Relaxed structures: amorphous Ti78Si13Ta9 oxide

A learned potential made each cell by melting and quenching, and DFT then relaxed it at 0 K.

A cell of the glass, with its volume free (O67Si5Ta2Ti26), relaxed in r2SCAN+rVV10:
100
Lattice="10.6879 0 0 0 10.6879 0 0 0 10.6879" pbc="T T T"
O 0.087 2.533 0.116
Ti 10.444 8.373 0.128
O 4.201 9.499 0.064
Si 7.686 1.635 0.235
O 6.218 1.014 0.436
Ti 2.411 10.005 0.394
O 3.285 1.094 0.616
O 3.018 5.785 0.892
O 0.424 10.535 0.901
O 7.509 6.662 1.013
O 5.69 5.011 1.141
O 9.044 8.889 1.157
O 0.486 7.196 1.359
Ti 4.845 0.901 1.636
Ti 4.044 4.238 1.605
O 8.295 2.07 1.747
Ti 10.351 3.327 1.709
O 1.002 4.425 1.79
O 8.929 4.599 1.966
O 6.326 9.107 2.011
O 4.56 2.589 2.142
Ti 1.7 6.122 2.165
Ti 7.738 8.185 2.189
O 2.183 9.684 2.227
Ti 7.319 5.195 2.332
Ti 0.75 0.261 2.83
O 0.141 1.962 2.809
O 6.454 0.996 3.114
O 2.765 7.317 3.15
O 4.428 10.363 3.063
Si 7.488 2.226 3.176
O 3.278 4.733 3.204
O 6.735 3.687 3.346
O 7.141 6.639 3.498
Ti 3.253 8.912 3.664
O 10.298 9.91 3.682
Ti 6.121 10.012 3.89
O 7.894 9.128 3.992
O 1.974 0.562 4.216
O 1.029 5.372 4.261
O 5.145 8.361 4.506
O 8.257 2.22 4.594
Si 2.468 4.642 4.638
Si 9.366 9.149 4.758
O 8.715 4.967 4.936
O 9.893 7.634 4.888
O 2.596 3.121 5.158
Ti 6.36 7.031 5.222
Ti 10.128 5.862 5.423
O 2.871 9.011 5.416
Ti 7.361 3.577 5.54
O 5.836 10.459 5.619
O 3.258 5.572 5.697
O 5.927 5.249 5.825
Ta 2.072 1.383 5.872
O 0.325 2.328 6.052
O 5.915 2.579 6.139
O 9.252 10.099 6.063
O 7.39 7.724 6.404
Ti 4.404 9.191 6.408
O 3.742 0.654 6.498
Si 4.521 5.652 6.677
O 0.508 4.979 6.798
O 4.889 7.264 6.768
O 1.189 10.634 6.897
Ti 5.565 1.111 7.147
O 8.252 3.521 7.115
O 9.227 6.348 7.214
O 0.792 7.787 7.513
Ti 0.35 3.203 7.581
O 7.378 0.983 7.705
Ta 8.986 0.093 7.802
O 5.46 9.818 7.957
O 2.036 2.67 8.063
O 4.265 4.928 8.077
O 3.269 8.862 8.067
Ti 8.054 7.438 8.223
Ti 1.426 9.371 8.16
O 10.085 1.664 8.349
Ti 0.15 6.278 8.273
O 8.208 9.169 8.346
O 4.648 1.704 8.716
Ti 8.301 4.102 8.803
O 10.03 4.387 8.987
O 7.24 5.648 8.975
O 10.408 9.85 9.065
O 1.668 5.709 9.177
Ti 4.772 8.712 9.261
O 1.864 0.457 9.487
Ti 3.129 1.988 9.506
O 9.662 7.22 9.547
O 6.571 7.981 9.604
Ti 3.281 5.351 9.659
O 4.483 6.821 9.856
Ti 10.653 0.901 10.094
O 7.62 3.034 10.099
O 1.613 8.637 10.14
O 8.728 0.63 10.222
Ti 6.256 6.362 10.368
O 3.468 3.621 10.474

A cell of the glass, with its volume free (O68Si4Ta4Ti25), relaxed in r2SCAN+rVV10:
101
Lattice="10.5903 0 0 0 10.5903 0 0 0 10.5903" pbc="T T T"
O 6.034 0.848 0.239
Ti 4.037 0.992 0.286
Ti 9.604 2.954 0.286
O 5.167 4.708 0.253
O 2.835 6.921 0.267
O 0.217 5.328 0.52
Ta 9.313 6.481 0.605
Ta 6.14 6.426 0.848
O 8.129 9.682 0.759
O 3.49 9.767 1.13
O 2.671 4.338 1.159
O 5.257 8.099 1.205
O 8.661 4.381 1.307
O 8.405 1.903 1.54
Ti 7.283 0.426 1.591
O 3.872 2.128 1.599
O 10.384 7.705 1.596
O 0.304 2.739 1.819
O 7.733 6.872 1.811
Ti 4.527 3.842 2.089
O 0.214 10.3 2.448
O 5.641 5.558 2.502
O 5.486 0.054 2.605
O 6.189 2.857 2.604
Ti 1.743 3.913 2.638
Ti 7.974 3.438 2.739
Si 10.483 8.739 2.847
O 3.227 7.474 2.903
Ta 4.38 9.006 2.877
Ti 0.072 1.411 3.195
O 1.221 5.534 3.273
O 7.727 0.326 3.417
O 3.478 4.07 3.449
O 8.984 8.687 3.423
O 1.691 2.213 3.717
Si 2.025 6.853 3.822
O 5.914 8.212 3.764
O 9.267 2.514 3.922
O 8.045 4.876 3.891
O 0.93 8.07 3.925
O 3.216 9.957 4.037
Ti 5.911 1.293 4.088
Ti 6.773 6.161 4.095
Ti 7.552 9.242 4.308
O 4.278 1.754 4.526
Ti 2.667 0.906 4.846
O 0.544 0.487 4.939
O 6.809 2.669 5.055
O 2.821 6.41 5.156
O 7.711 7.377 5.232
O 5.914 5.301 5.333
O 6.26 10.531 5.374
Ti 8.753 2.98 5.731
O 8.641 9.618 5.805
O 4.011 3.955 6.192
O 10.099 4.037 6.184
Ti 5.803 3.66 6.341
Si 3.217 5.385 6.359
O 8.802 1.339 6.549
Ti 10.442 10.501 6.52
O 2.968 0.677 6.586
O 4.344 8.742 6.792
O 7.655 4.037 6.876
O 1.79 4.933 6.928
O 10.074 7.047 6.947
Ti 8.351 7.878 6.891
Ti 7.275 0.17 6.952
O 1.21 9.23 6.988
O 4.217 6.266 7.298
O 6.174 1.686 7.421
Ti 0.109 5.358 7.358
O 6.826 8.939 7.455
Ti 3.191 9.744 7.6
O 0.526 1.136 7.653
O 7.199 6.539 7.655
Ti 5.504 7.456 7.69
O 9.449 9.303 7.933
O 5.71 4.284 8.308
Ti 0.528 8.231 8.512
Ti 7.697 4.811 8.587
O 9.452 4.942 8.712
O 7.673 0.313 8.886
O 1.039 6.429 8.868
O 2.447 8.514 8.932
Ti 6.586 1.791 9.245
O 3.097 4.547 9.183
O 4.37 10.001 9.176
Ti 0.782 1.251 9.414
Si 4.573 4.026 9.446
O 5.283 7.335 9.541
O 4.7 2.412 9.605
O 7.824 3.087 9.622
O 0.422 9.75 9.733
O 0.442 3.048 9.754
O 9.418 7.738 9.767
Ti 9.127 9.884 9.796
O 2.465 1.059 9.985
O 7.511 5.937 10.165
O 9.694 1.087 10.277
Ti 1.929 5.488 10.283
Ta 3.824 8.495 10.29

A cell of the glass, with its volume free (O65Si4Ta2Ti26), relaxed in r2SCAN+rVV10:
97
Lattice="10.4321 0 0 0 10.4321 0 0 0 10.4321" pbc="T T T"
O 1.896 2.219 0.031
O 0.009 6.508 0.112
Ti 5.015 10.078 0.058
O 6.237 4.112 0.34
O 3.845 5.758 0.265
Ti 10.158 8.414 0.348
O 6.444 1.357 0.591
Ti 2.302 4.027 0.593
O 0.323 4.08 0.66
Si 4.488 7.129 0.93
Ti 5.175 2.611 1.07
O 6.383 9.303 1.076
O 6.011 6.592 1.263
O 4.175 0.894 1.361
Ta 7.694 0.108 1.518
O 0.173 1.188 1.458
O 8.537 4.946 1.459
Ti 10.281 5.704 1.721
O 9.113 9.126 1.727
Ti 6.83 5.051 1.874
O 3.481 3.251 2.01
O 0.815 7.903 2.11
O 1.687 5.085 2.183
O 3.815 7.608 2.333
O 8.375 1.71 2.517
O 6.23 3.212 2.534
Ti 3.091 1.32 2.891
O 9.221 6.736 3.031
O 2.381 10.052 2.978
Ti 10.348 1.564 3.199
Ti 2.279 8.267 3.251
O 7.21 10.034 3.323
O 1.613 2.295 3.428
O 4.555 5.126 3.431
Ti 9.854 8.58 3.525
Ti 2.766 4.611 3.647
Ti 7.659 2.918 3.734
O 7.379 4.889 3.827
O 10.105 10.366 3.913
O 6.342 7.48 3.962
O 9.59 3.13 4.055
O 2.573 6.355 4.117
Ti 4.548 6.795 4.163
O 4.226 1.63 4.257
Si 6.936 8.936 4.451
Ti 8.191 6.284 4.651
O 0.77 7.993 4.715
O 3.584 8.5 4.73
O 8.442 8.312 4.832
O 6.798 1.951 4.942
O 9.8 5.459 5.1
Si 5.237 2.094 5.446
O 1.895 4.267 5.369
O 6.054 9.627 5.574
Ti 10.412 3.548 5.739
O 5.106 3.708 5.696
O 4.752 6.426 5.895
O 0.479 1.8 6.061
Ti 0.444 6.594 6.128
O 7.369 6.019 6.391
Ti 2.899 8.388 6.404
O 8.717 3.443 6.508
O 1.848 9.878 6.459
Ti 5.685 5.087 6.728
O 4.973 1.234 6.78
O 2.135 6.755 6.931
Si 0.783 0.517 7.009
O 9.686 7.225 7.174
Ti 2.44 4.624 7.317
O 0.463 4.72 7.3
Ti 5.518 9.981 7.308
O 2.896 2.91 7.395
O 7.377 8.629 7.413
O 4.243 8.744 7.489
O 9.856 10.177 7.464
O 7.712 1.293 7.849
O 4.164 5.138 7.941
Ti 8.051 3.066 8.098
O 6.369 3.875 8.137
Ti 7.96 6.899 8.112
O 1.339 1.104 8.427
Ta 8.257 9.965 8.463
O 8.708 5.214 8.781
O 6.287 6.372 8.8
Ti 3.045 1.935 8.936
O 6.297 10.008 9.045
O 4.002 0.465 9.089
O 9.695 2.783 9.153
O 1.873 4.657 9.234
Ti 10.331 4.566 9.301
Ti 5.228 5.03 9.49
O 8.764 8.222 9.472
O 4.103 3.235 9.95
Ti 0.272 1.119 10.125
O 0.756 9.687 10.146
O 8.791 0.35 10.205
O 4.259 8.408 10.398

A cell of the glass, with its volume free (O68Si4Ta4Ti25), relaxed in r2SCAN+rVV10:
101
Lattice="10.5306 0 0 0 10.5306 0 0 0 10.5306" pbc="T T T"
O 7.512 7.188 0.365
Ti 0.907 1.875 0.523
O 7.691 1.77 0.59
Ti 6.408 8.543 0.558
O 9.142 9.549 0.646
Ti 0.493 6.263 0.812
Ti 2.812 10.038 0.903
O 3.437 4.142 1.012
O 9.39 5.456 1.033
O 4.869 7.525 0.951
O 4.555 10.291 1.127
O 0.926 10.504 1.224
Ti 6.771 3.208 1.256
O 2.543 1.737 1.544
O 10.233 2.657 1.505
Ti 4.329 5.846 1.489
O 5.144 2.312 1.777
O 0.616 7.743 1.865
Si 3.619 2.841 2.011
O 6.776 9.503 2.054
Ti 10.245 9.513 2.059
O 0.989 4.982 2.161
O 5.731 5.035 2.211
O 7.91 3.782 2.536
Ti 9.774 4.237 2.475
Ti 5.613 0.271 2.643
O 3.024 6.457 2.693
O 9.425 0.414 2.898
O 2.554 9.478 2.984
O 6.941 1.36 3.354
O 3.189 3.532 3.4
Ti 7.132 5.455 3.512
Ti 1.97 7.638 3.637
O 4.021 0.959 3.723
O 9.02 5.607 3.748
O 6.594 7.218 3.782
Si 8.299 0.775 3.967
Si 2.618 0.176 4.089
O 0.1 3.587 4.079
Ti 1.847 4.565 4.065
O 0.278 8.878 4.089
O 1.282 1.08 4.213
O 5.613 9.775 4.276
O 0.984 6.239 4.505
O 8.157 9.88 4.793
O 6.508 4.667 4.944
O 8.868 1.846 5.086
O 3.149 7.736 5.057
Ti 0.355 2.197 5.325
O 3.298 5.227 5.34
O 8.606 7.573 5.301
Ta 6.713 8.442 5.257
Ti 9.773 6.175 5.535
O 1.768 3.357 5.648
Ti 9.844 9.101 5.567
O 3.013 10.276 5.612
Ti 4.721 0.42 5.681
O 4.393 2.245 6.069
O 5.841 6.867 6.202
O 8.645 5.068 6.302
Ti 3.952 6.71 6.287
O 6.629 0.826 6.424
O 10.454 0.115 6.498
Ti 3.501 3.715 6.5
O 5.271 9.22 6.512
O 0.109 7.803 6.604
Ti 8.061 1.909 6.92
Ta 6.744 5.069 6.881
O 7.62 8.854 7.121
O 10.12 2.593 7.154
O 4.811 4.878 7.262
O 0.414 5.601 7.318
O 7.086 3.275 7.475
O 2.204 1.441 7.625
O 2.371 4.249 7.921
O 2.994 7.191 7.889
Ta 6.438 9.974 8.015
Ti 0.785 0.338 8.142
O 4.673 0.444 8.136
O 8.112 0.741 8.346
Ti 0.315 3.924 8.271
O 7.337 6.084 8.36
Ta 0.879 7.194 8.358
O 1.025 9.148 8.497
Si 3.443 1.293 8.713
O 5.407 8.426 9.07
O 9.45 4.407 9.16
O 4.001 2.717 9.255
O 10.325 1.037 9.628
Ti 3.068 4.282 9.609
O 10.048 7.056 9.638
Ti 3.964 7.523 9.574
O 2.513 0.539 9.831
O 1.338 3.29 9.899
Ti 8.183 5.709 9.935
O 1.713 5.985 9.882
O 6.95 9.986 9.923
O 4.292 5.714 9.961
Ti 8.531 0.484 10.238
O 7.015 4.389 10.476
O 2.722 8.495 10.501

A cell of the glass, with its volume free (O67Si5Ta2Ti26), relaxed in r2SCAN+rVV10:
100
Lattice="10.5128 0 0 0 10.5128 0 0 0 10.5128" pbc="T T T"
O 9.661 7.562 0.194
O 4.29 1.062 0.633
O 7.204 1.333 0.603
Ti 9.234 3.7 0.657
Ti 5.832 10.443 0.666
O 1.864 1.7 0.929
O 0.264 4.797 0.916
Ti 5.275 7.363 0.877
Ti 0.3 0.406 0.969
O 4.616 3.781 1.173
O 6.417 5.978 1.194
O 9.62 2.08 1.387
O 6.65 8.816 1.457
Ti 3.324 2.495 1.802
O 1.473 7.02 1.853
Ti 10.261 7.651 1.861
O 7.953 3.835 1.967
O 0.409 9.429 2.073
Ti 6.047 4.444 2.169
O 2.377 3.932 2.407
Ta 7.693 1.826 2.465
O 4.305 7.253 2.465
O 6.104 0.376 2.712
O 8.613 0.115 2.792
Ti 1.067 5.078 2.781
O 3.236 9.62 2.821
O 9.774 6.077 2.906
O 6.15 2.789 3.113
Ti 2.628 7.77 3.226
Ta 7.27 9.243 3.304
O 3.786 1.892 3.517
O 9.201 8.367 3.522
O 0.474 1.025 3.648
O 5.222 5.082 3.687
O 7.097 7.257 3.664
Ti 4.315 10.473 3.859
O 1.863 6.107 4.013
Ti 10.445 9.831 4.046
O 5.487 8.986 4.131
O 8.6 2.376 4.23
Ti 5.351 6.927 4.238
O 0.525 3.975 4.3
Ti 8.861 6.581 4.482
O 1.405 8.708 4.466
Ti 10.47 2.324 4.837
O 7.923 5.032 4.809
Ti 4.508 3.332 4.85
O 3.645 7.529 4.865
O 7.613 10.079 5.048
O 3.408 4.709 5.533
O 3.463 10.216 5.522
O 6.107 3.048 5.628
Ti 7.838 3.505 5.69
O 10.133 6.235 5.673
Ti 1.222 5.322 5.778
O 10.078 9.976 5.805
O 5.655 6.416 6.026
O 1.23 1.776 6.138
O 3.864 2.224 6.17
O 7.903 7.742 6.21
Ti 2.503 8.631 6.192
O 9.484 2.877 6.474
Si 7.495 9.33 6.459
O 1.995 6.786 6.585
Ti 3.89 6.173 6.682
Ti 2.867 1.003 6.939
O 6 9.546 6.985
O 1.156 4.204 7.174
O 1.561 9.869 7.174
O 7.297 4.519 7.444
O 3.82 8.089 7.446
Ti 7.208 6.497 7.507
Si 10.333 9.896 7.459
Ti 0.418 2.574 7.742
O 8.483 9.848 7.664
O 4.073 5.227 8.099
O 10.183 0.846 8.226
O 10.466 8.488 8.295
O 3.878 0.098 8.41
O 7.654 2.083 8.413
O 2.129 1.84 8.539
O 8.739 6.527 8.469
Ti 5.084 9.045 8.482
O 6.162 7.371 8.629
Si 7.09 3.558 8.777
Si 10.031 7.202 9.138
Ti 8.177 0.532 9.236
O 0.741 6.115 9.218
O 5.583 3.549 9.289
O 10.511 3.447 9.421
O 6.583 10.139 9.447
Ti 4.207 4.686 9.849
Ti 2.802 0.711 9.9
O 8.047 4.182 9.921
Si 0.972 4.681 9.911
O 2.471 4.157 10.043
O 1.49 10.106 10.244
O 4.12 6.378 10.424
O 4.681 9.005 10.426
O 9.384 10.467 10.483

A cell of the glass, with its volume free (O68Si4Ta4Ti25), relaxed in r2SCAN+rVV10:
101
Lattice="10.6985 0 0 0 10.6985 0 0 0 10.6985" pbc="T T T"
Ti 10.305 10.009 0.216
O 2.585 8.297 0.276
O 10.566 8.055 0.59
O 2.256 2.443 0.7
O 8.201 7.323 0.656
Si 2.728 9.871 0.663
O 9.945 1.016 1.008
O 8.057 3.479 1.031
O 6.36 9.365 1.026
Ti 6.205 7.564 1.18
O 1.301 10.412 1.228
O 6.485 5.561 1.408
O 1.789 5.717 1.445
Ta 5.845 0.436 1.512
O 10.645 3.565 1.455
O 4.738 2.004 1.763
O 3.918 10.048 1.768
Ti 0.804 1.856 1.866
O 9.284 9.512 2.126
O 7.458 1.136 2.179
Ta 9.23 7.568 2.311
Ti 7.522 4.505 2.377
O 4.723 7.573 2.361
O 3.985 4.69 2.479
Ti 3.461 2.887 2.559
Ti 0.543 5.075 2.621
O 9.192 5.497 2.611
Ti 9.028 0.501 2.768
O 0.34 7.202 2.892
O 7.36 7.586 2.918
O 2.288 1.312 3.016
O 1.613 3.63 3.25
O 10.593 1.242 3.489
Ti 4.173 6.117 3.493
Ti 4.241 9.182 3.476
O 5.525 10.679 3.502
O 6.669 3.556 3.69
O 2.916 7.602 3.967
O 4.131 2.767 4.316
O 5.794 6.111 4.394
Ti 1.586 0.435 4.525
O 1.014 5.57 4.479
Ti 1.213 7.543 4.548
O 9.115 7.779 4.513
O 0.438 9.424 4.541
O 3.012 10.074 4.508
O 8.364 10.623 4.465
O 5.628 8.642 4.617
Si 5.69 2.92 4.83
Ti 7.128 7.539 4.807
Ti 2.182 4.145 5.162
O 3.614 5.324 5.205
Ti 6.383 10.488 5.214
O 6.402 1.572 5.368
Ti 9.418 9.377 5.409
O 1.725 2.186 5.584
O 5.557 3.849 6.144
O 7.338 6.218 6.113
O 7.495 9.011 6.127
Ti 5.421 5.621 6.295
O 1.211 7.485 6.425
O 4.979 10.29 6.466
O 1.326 0.047 6.624
O 10.096 1.807 6.844
O 1.623 4.53 6.8
O 8.341 3.821 6.87
O 4.702 7.317 6.851
Si 0.972 1.628 6.959
O 9.842 9.285 7.161
Ti 8.129 5.405 7.629
Ti 1.01 6.064 7.65
O 7.949 0.451 7.746
Ta 4.609 8.953 7.682
O 9.995 5.651 7.787
Ti 8.57 2.259 7.85
Ti 0.962 9.265 7.918
O 6.132 5.41 8.116
O 2.797 9.013 8.168
Ti 7.924 9.431 8.21
O 8.213 7.437 8.348
O 1.567 2.079 8.386
O 6.931 2.703 8.628
O 6.125 9.197 8.742
O 4.249 2.224 8.845
O 0.418 7.653 8.936
O 2.17 5.888 9.169
O 9.578 2.816 9.351
O 0.58 10.277 9.362
Si 5.695 2.435 9.569
Ti 2.749 1.801 9.714
O 8.139 5.259 9.682
Ti 9.267 7.193 9.778
O 8.889 9.366 9.831
Ti 6.225 5.336 9.979
O 3.219 0.089 10.12
O 5.471 6.964 10.315
O 6.016 1.1 10.443
O 5.392 3.804 10.421
O 10.41 5.701 10.532
Ti 9.452 3.992 10.649
Ta 1.44 6.804 10.628
